Relaxed structures from a DFT study of the reaction SiH2Cl2(g) → SiH2Cl* + Cl* (dissociative adsorption; SiH2Cl goes to the Ge rest atom and Cl to the Ge adatom) at an adatom and the nearest rest atom (bare Ge and bare Ge) on clean Ge(111)-2×2 with adatoms

They can include metastable forms and reference structures, such as a clean host or a free molecule. Learned potentials proposed many of the starting structures, and made any amorphous part.

A slab (Cl2Ge99H14Si), relaxed in r2SCAN+rVV10 with the first 36 atoms held:
116
Lattice="13.8573 0 0 6.9286 12.0007 0 0 0 30" pbc="T T F"
H 0 0 6
H 6.929 0 6
H 3.464 2 6
H 10.393 2 6
H 6.929 4 6
H 13.857 4 6
H 3.464 6 6
H 10.393 6 6
H 6.929 8.001 6
H 13.857 8.001 6
H 10.393 10.001 6
H 17.322 10.001 6
Ge 0 0 7.54
Ge 6.929 0 7.54
Ge 3.464 2 7.54
Ge 10.393 2 7.54
Ge 6.929 4 7.54
Ge 13.857 4 7.54
Ge 3.464 6 7.54
Ge 10.393 6 7.54
Ge 6.929 8.001 7.54
Ge 13.857 8.001 7.54
Ge 10.393 10.001 7.54
Ge 17.322 10.001 7.54
Ge 2.309 0 8.357
Ge 9.238 0 8.357
Ge 5.774 2 8.357
Ge 12.703 2 8.357
Ge 2.309 4 8.357
Ge 9.238 4 8.357
Ge 5.774 6 8.357
Ge 12.703 6 8.357
Ge 9.238 8.001 8.357
Ge 16.167 8.001 8.357
Ge 5.774 10.001 8.357
Ge 12.703 10.001 8.357
Ge 2.304 0.009 10.807
Ge 5.773 2 10.76
Ge 12.711 2 10.807
Ge 9.233 4.008 10.807
Ge 16.161 3.993 10.807
Ge 5.782 6.001 10.808
Ge 12.702 6 10.76
Ge 9.233 7.994 10.807
Ge 16.161 8.009 10.807
Ge 5.773 10 10.76
Ge 12.711 10.001 10.807
Ge 16.162 11.992 10.807
Ge 4.63 0.019 11.596
Ge 8.061 1.999 11.594
Ge 4.629 3.98 11.594
Ge 11.559 4.019 11.595
Ge 14.988 6 11.596
Ge 4.63 8.019 11.596
Ge 11.56 7.981 11.595
Ge 8.061 10.001 11.595
Ge 18.488 11.979 11.595
Ge 1.154 2 11.67
Ge 8.083 6 11.669
Ge 15.012 10 11.671
Ge 4.66 0.075 14.047
Ge 7.998 1.999 14.045
Ge 4.658 3.926 14.045
Ge 11.589 4.074 14.046
Ge 14.924 6.002 14.047
Ge 11.591 7.927 14.045
Ge 18.516 8.075 14.048
Ge 7.997 10.004 14.046
Ge 18.519 11.925 14.046
Ge 15.01 2.002 14.146
Ge 8.082 6.003 14.143
Ge 15.01 10.002 14.146
Ge 10.394 1.997 14.474
Ge 3.463 5.998 14.475
Ge 10.392 9.998 14.474
Ge 0.003 0.007 15.004
Ge 3.455 2 15.004
Ge 6.931 4.006 14.993
Ge 13.86 3.995 15.005
Ge 10.386 6.001 14.997
Ge 6.931 7.996 14.999
Ge 13.86 8.007 15.006
Ge 17.313 10.001 15.005
Ge 13.859 11.994 15.003
Ge 10.388 2.007 16.865
Ge 17.307 6.017 16.866
Ge 10.388 10.024 16.865
Ge 6.842 0.151 17.506
Ge 3.629 2.011 17.506
Ge 6.836 3.86 17.489
Ge 13.77 4.155 17.509
Ge 10.56 6.01 17.496
Ge 13.766 7.86 17.509
Ge 6.841 8.154 17.501
Ge 17.49 10.011 17.508
Ge 20.694 11.861 17.508
Ge 9.288 0.098 18.03
Ge 12.593 2.008 18.028
Ge 9.287 3.917 18.012
Ge 16.219 4.099 18.031
Ge 5.663 6.007 18.012
Ge 16.215 7.921 18.036
Ge 9.289 8.1 18.014
Ge 12.592 10.006 18.029
Ge 9.284 11.92 18.032
Ge 5.773 2.007 18.758
Ge 12.693 6.005 18.768
Ge 5.774 10.002 18.768
Ge 10.385 2.015 19.461
Ge 3.473 6.006 19.462
Ge 10.386 9.999 19.46
H 8.271 6.12 19.913
H 6.894 4.316 20.869
Si 7.743 5.493 21.14
Cl 6.639 6.901 22.126
Cl 9.332 4.918 22.287

A slab (Cl2Ge99H14Si), relaxed in r2SCAN+rVV10 with the first 36 atoms held:
116
Lattice="13.8573 0 0 6.9286 12.0007 0 0 0 30" pbc="T T F"
H 0 0 6
H 6.929 0 6
H 3.464 2 6
H 10.393 2 6
H 6.929 4 6
H 13.857 4 6
H 3.464 6 6
H 10.393 6 6
H 6.929 8.001 6
H 13.857 8.001 6
H 10.393 10.001 6
H 17.322 10.001 6
Ge 0 0 7.54
Ge 6.929 0 7.54
Ge 3.464 2 7.54
Ge 10.393 2 7.54
Ge 6.929 4 7.54
Ge 13.857 4 7.54
Ge 3.464 6 7.54
Ge 10.393 6 7.54
Ge 6.929 8.001 7.54
Ge 13.857 8.001 7.54
Ge 10.393 10.001 7.54
Ge 17.322 10.001 7.54
Ge 2.309 0 8.357
Ge 9.238 0 8.357
Ge 5.774 2 8.357
Ge 12.703 2 8.357
Ge 2.309 4 8.357
Ge 9.238 4 8.357
Ge 5.774 6 8.357
Ge 12.703 6 8.357
Ge 9.238 8.001 8.357
Ge 16.167 8.001 8.357
Ge 5.774 10.001 8.357
Ge 12.703 10.001 8.357
Ge 2.305 0.009 10.808
Ge 5.774 2 10.76
Ge 12.711 2.001 10.807
Ge 2.304 3.993 10.808
Ge 9.234 4.009 10.807
Ge 5.783 6 10.807
Ge 12.702 6.001 10.76
Ge 9.234 7.994 10.808
Ge 16.162 8.009 10.808
Ge 5.774 10.001 10.76
Ge 12.711 10.001 10.808
Ge 16.162 11.993 10.808
Ge 4.631 0.019 11.596
Ge 8.061 2 11.596
Ge 4.631 3.979 11.594
Ge 11.56 4.02 11.596
Ge 14.989 6 11.596
Ge 4.631 8.019 11.593
Ge 11.559 7.981 11.596
Ge 8.061 10.001 11.596
Ge 18.489 11.981 11.594
Ge 1.154 2 11.67
Ge 8.084 6 11.669
Ge 15.012 10.001 11.67
Ge 4.66 0.073 14.048
Ge 7.997 2 14.047
Ge 4.662 3.925 14.044
Ge 11.589 4.075 14.046
Ge 14.925 6.001 14.048
Ge 11.59 7.926 14.047
Ge 4.661 8.074 14.043
Ge 7.997 10.002 14.047
Ge 18.52 11.929 14.044
Ge 15.01 2.002 14.145
Ge 8.083 6.002 14.144
Ge 15.01 10.005 14.145
Ge 10.393 1.999 14.476
Ge 3.465 5.998 14.47
Ge 10.392 9.998 14.478
Ge 0.003 0.007 15.004
Ge 3.455 2 15
Ge 6.933 4.008 14.999
Ge 13.859 3.994 15.004
Ge 10.385 6 15.004
Ge 6.932 7.994 15
Ge 13.861 8.009 15.001
Ge 17.315 10 14.992
Ge 13.859 11.996 15.007
Ge 10.39 2.025 16.865
Ge 17.316 6.009 16.861
Ge 10.393 10.019 16.869
Ge 6.844 0.153 17.511
Ge 3.631 2.01 17.501
Ge 6.837 3.862 17.499
Ge 13.769 4.149 17.509
Ge 10.558 6.011 17.507
Ge 13.766 7.862 17.503
Ge 6.842 8.153 17.502
Ge 17.49 10.012 17.489
Ge 20.695 11.86 17.506
Ge 9.292 0.101 18.014
Ge 12.592 2.002 18.033
Ge 9.283 3.919 18.031
Ge 16.218 4.098 18.026
Ge 5.667 6.006 18.023
Ge 16.218 7.918 18.01
Ge 9.29 8.102 18.026
Ge 12.598 10.008 18.034
Ge 9.287 11.92 18.031
Ge 5.769 2.01 18.762
Ge 12.702 6.006 18.762
Ge 19.623 10.002 18.761
Ge 10.383 1.989 19.461
Ge 17.323 6.008 19.453
Ge 10.392 10.006 19.462
H 15.983 9.82 20.298
Cl 14.162 11.684 21.502
Si 15.742 10.396 21.635
Cl 17.42 11.398 22.229
H 15.433 9.37 22.646

A slab (Cl2Ge99H14Si), relaxed in r2SCAN+rVV10 with the first 36 atoms held:
116
Lattice="13.8573 0 0 6.9286 12.0007 0 0 0 30" pbc="T T F"
H 0 0 6
H 6.929 0 6
H 3.464 2 6
H 10.393 2 6
H 6.929 4 6
H 13.857 4 6
H 3.464 6 6
H 10.393 6 6
H 6.929 8.001 6
H 13.857 8.001 6
H 10.393 10.001 6
H 17.322 10.001 6
Ge 0 0 7.54
Ge 6.929 0 7.54
Ge 3.464 2 7.54
Ge 10.393 2 7.54
Ge 6.929 4 7.54
Ge 13.857 4 7.54
Ge 3.464 6 7.54
Ge 10.393 6 7.54
Ge 6.929 8.001 7.54
Ge 13.857 8.001 7.54
Ge 10.393 10.001 7.54
Ge 17.322 10.001 7.54
Ge 2.309 0 8.357
Ge 9.238 0 8.357
Ge 5.774 2 8.357
Ge 12.703 2 8.357
Ge 2.309 4 8.357
Ge 9.238 4 8.357
Ge 5.774 6 8.357
Ge 12.703 6 8.357
Ge 9.238 8.001 8.357
Ge 16.167 8.001 8.357
Ge 5.774 10.001 8.357
Ge 12.703 10.001 8.357
Ge 2.305 0.008 10.808
Ge 5.774 2 10.76
Ge 12.712 2 10.808
Ge 2.305 3.992 10.808
Ge 9.234 4.008 10.808
Ge 5.783 6 10.808
Ge 12.702 6 10.76
Ge 9.234 7.992 10.808
Ge 16.162 8.008 10.807
Ge 5.774 10 10.76
Ge 12.711 10 10.808
Ge 16.162 11.993 10.808
Ge 4.631 0.019 11.596
Ge 8.061 1.999 11.596
Ge 4.631 3.979 11.596
Ge 11.56 4.019 11.596
Ge 14.989 5.999 11.595
Ge 4.631 8.019 11.596
Ge 11.56 7.98 11.596
Ge 8.061 9.999 11.596
Ge 18.489 11.98 11.595
Ge 1.155 1.999 11.67
Ge 8.084 5.999 11.67
Ge 15.013 9.999 11.669
Ge 4.661 0.074 14.047
Ge 7.998 2.001 14.047
Ge 4.662 3.926 14.047
Ge 11.59 4.074 14.048
Ge 14.926 6.001 14.045
Ge 11.591 7.926 14.046
Ge 4.661 8.074 14.047
Ge 7.998 10 14.047
Ge 18.52 11.925 14.046
Ge 1.154 2 14.145
Ge 8.083 6.001 14.146
Ge 15.012 9.999 14.144
Ge 10.395 1.997 14.472
Ge 3.464 5.998 14.473
Ge 10.394 9.998 14.475
Ge 0.005 0.005 15.002
Ge 3.457 1.999 15.002
Ge 6.933 4.005 15.003
Ge 13.862 3.994 15.003
Ge 10.385 6 15.003
Ge 6.932 7.993 15.004
Ge 13.861 8.006 15.003
Ge 17.314 9.999 15.002
Ge 13.862 11.992 14.999
Ge 10.387 2.014 16.864
Ge 17.307 6.017 16.862
Ge 10.383 10.013 16.866
Ge 6.844 0.147 17.5
Ge 3.628 2.01 17.503
Ge 6.838 3.86 17.505
Ge 13.773 4.15 17.506
Ge 10.558 6.009 17.505
Ge 13.765 7.859 17.506
Ge 6.841 8.147 17.507
Ge 17.488 10.008 17.504
Ge 20.696 11.857 17.504
Ge 9.291 0.097 18.025
Ge 12.597 2.003 18.021
Ge 9.288 3.919 18.026
Ge 16.221 4.1 18.03
Ge 5.66 6.003 18.02
Ge 16.213 7.919 18.031
Ge 9.289 8.098 18.027
Ge 12.592 10.004 18.025
Ge 9.286 11.918 18.03
Ge 5.77 1.997 18.755
Ge 12.698 6.001 18.763
Ge 19.629 10.001 18.764
Ge 10.398 2.005 19.453
Ge 3.475 6.004 19.458
Ge 10.391 10.005 19.458
Cl 7.977 6.071 20.957
H 7.809 3.205 21.118
Si 7.413 4.363 21.938
Cl 5.387 4.331 22.187
H 8.042 4.377 23.27
